Relaxed crystal structures

BiMn6O8(PO4) (F-43m), relaxed in r2SCAN:
{"group": "F-43m", "cell": {"a": 9.667}, "sites": [["Bi", "4a", 0, 0, 0], ["Mn", "24g", 0.0033, 0.25, 0.25], ["P", "4b", 0.5, 0.5, 0.5], ["O", "16e", 0.1436, 0.1436, 0.1436], ["O", "16e", 0.4085, 0.4085, 0.4085], ["O", "16e", 0.8533, 0.8533, 0.8533]]}

Mn3O2(PO4)2 (P-1), relaxed in r2SCAN:
{"group": "P-1", "cell": {"a": 5.18, "b": 5.24, "c": 7.106, "alpha": 114.21, "beta": 67.84, "gamma": 95.69}, "sites": [["Mn", "1a", 0, 0, 0], ["Mn", "1b", 0, 0, 0.5], ["Mn", "1c", 0, 0.5, 0], ["P", "2i", 0.3582, 0.4172, 0.2777], ["O", "2i", 0.9589, 0.8658, 0.2201], ["O", "2i", 0.2371, 0.2922, 0.0901], ["O", "2i", 0.6761, 0.3519, 0.1739], ["O", "2i", 0.2357, 0.2772, 0.4399], ["O", "2i", 0.3069, 0.7362, 0.3809]]}

Bi2Mn5O12 (R-3), relaxed in r2SCAN:
{"group": "R-3", "cell": {"a": 4.916, "c": 34.22}, "sites": [["Bi", "6c", 0, 0, 0.1243], ["Mn", "3a", 0, 0, 0], ["Mn", "6c", 0, 0, 0.2714], ["Mn", "6c", 0, 0, 0.3953], ["O", "18f", 0.3487, 0, 0.0354], ["O", "18f", 0.625, 0.0001, 0.0964]]}
